Relaxed surfaces of LiNiNbO4 (P4122)

Miller indices refer to the conventional cell with roughly a = 6.0 Å, c = 8.4 Å. A slab's termination, or an adsorbate's site, needn't be the most stable one. Unless it was free, the lattice is the bulk crystal's, which may come from another functional.

A (110) slab with NH3 added as an adsorbate (H3Li8NNb8Ni8O32), relaxed in r2SCAN with the first 29 atoms held:
60
Lattice="8.4165 0 0 0 8.5284 0 0 0 23.3084" pbc="T T F"
Li 8.165 1.547 6.778
O 1.935 1.332 7.112
O 4.016 3.051 7.111
O 6.47 5.406 7.106
O 0.092 3.352 7.237
O 1.891 5.118 7.224
O 8.361 7.294 7.173
O 6.305 0.928 7.306
Ni 4.048 1.092 7.277
Ni 6.354 7.402 7.316
O 4.288 7.639 7.313
Nb 2.202 3.175 7.512
Nb 8.294 5.44 7.49
Li 5.253 4.242 8.077
Li 1.105 8.457 8.285
Nb 4.164 7.308 9.149
Nb 6.293 1.192 9.185
O 4.309 0.944 9.289
O 0.021 5.278 9.349
O 6.141 7.587 9.336
O 6.329 3.077 9.381
Ni 8.384 3.203 9.371
O 2.028 3.273 9.372
Ni 2.069 5.333 9.382
O 4.127 5.43 9.368
O 8.257 1.099 9.453
O 2.215 7.42 9.476
Li 3.129 2.045 10.399
Li 7.337 6.484 10.409
O 6.427 1.112 11.338
O 8.336 3.1 11.431
O 4.236 3.248 11.444
Ni 6.284 3.202 11.422
Ni 4.172 5.328 11.429
O 6.232 5.266 11.427
O 2.117 5.45 11.426
O 4.044 7.425 11.362
O 1.936 0.938 11.457
Nb 2.059 7.334 11.621
O 0.096 7.587 11.565
Nb 8.373 1.219 11.667
Li 5.313 0.068 12.509
Li 1.038 4.272 12.717
Nb 4.096 3.098 13.302
Nb 6.413 5.367 13.287
O 0.124 0.965 13.502
Ni 2.185 1.137 13.466
O 2.133 7.611 13.505
O 4.18 1.241 13.649
O 6.102 3.419 13.592
O 4.286 5.157 13.561
O 2.274 3.124 13.713
O 8.215 5.448 13.699
Ni 8.337 7.465 13.682
O 6.078 7.171 13.755
Li 3.995 6.985 13.935
N 8.228 7.62 15.705
H 7.234 7.669 15.897
H 0.245 8.469 16.048
H 0.205 6.819 16.185

A (110) slab with NH3 added as an adsorbate (H3Li8NNb8Ni8O32), relaxed in HSE06+D4 with the first 29 atoms held:
60
Lattice="8.4165 0 0 0 8.5284 0 0 0 23.3084" pbc="T T F"
Li 8.165 1.547 6.778
O 1.935 1.332 7.112
O 4.016 3.051 7.111
O 6.47 5.406 7.106
O 0.092 3.352 7.237
O 1.891 5.118 7.224
O 8.361 7.294 7.173
O 6.305 0.928 7.306
Ni 4.048 1.092 7.277
Ni 6.354 7.402 7.316
O 4.288 7.639 7.313
Nb 2.202 3.175 7.512
Nb 8.294 5.44 7.49
Li 5.253 4.242 8.077
Li 1.105 8.457 8.285
Nb 4.164 7.308 9.149
Nb 6.293 1.192 9.185
O 4.309 0.944 9.289
O 0.021 5.278 9.349
O 6.141 7.587 9.336
O 6.329 3.077 9.381
Ni 8.384 3.203 9.371
O 2.028 3.273 9.372
Ni 2.069 5.333 9.382
O 4.127 5.43 9.368
O 8.257 1.099 9.453
O 2.215 7.42 9.476
Li 3.129 2.045 10.399
Li 7.337 6.484 10.409
O 6.437 1.102 11.311
O 4.037 7.433 11.321
O 1.926 0.935 11.432
O 8.34 3.072 11.434
Ni 6.286 3.204 11.411
Ni 4.171 5.327 11.411
O 6.239 5.274 11.441
O 2.11 5.479 11.428
O 4.231 3.245 11.454
O 0.111 7.588 11.543
Nb 8.379 1.206 11.634
Nb 2.062 7.348 11.591
Li 5.304 0.078 12.489
Li 1.034 4.278 12.712
Nb 4.097 3.112 13.297
Nb 6.4 5.373 13.284
Ni 2.188 1.144 13.448
O 0.121 0.961 13.457
O 4.286 5.157 13.542
O 2.153 7.616 13.463
O 4.187 1.269 13.623
O 6.089 3.438 13.586
O 2.286 3.135 13.692
O 8.194 5.453 13.678
O 6.051 7.161 13.735
Ni 8.35 7.466 13.661
Li 3.988 6.965 13.912
N 8.182 7.663 15.684
H 7.177 7.673 15.817
H 0.138 0.016 16.008
H 0.167 6.903 16.216
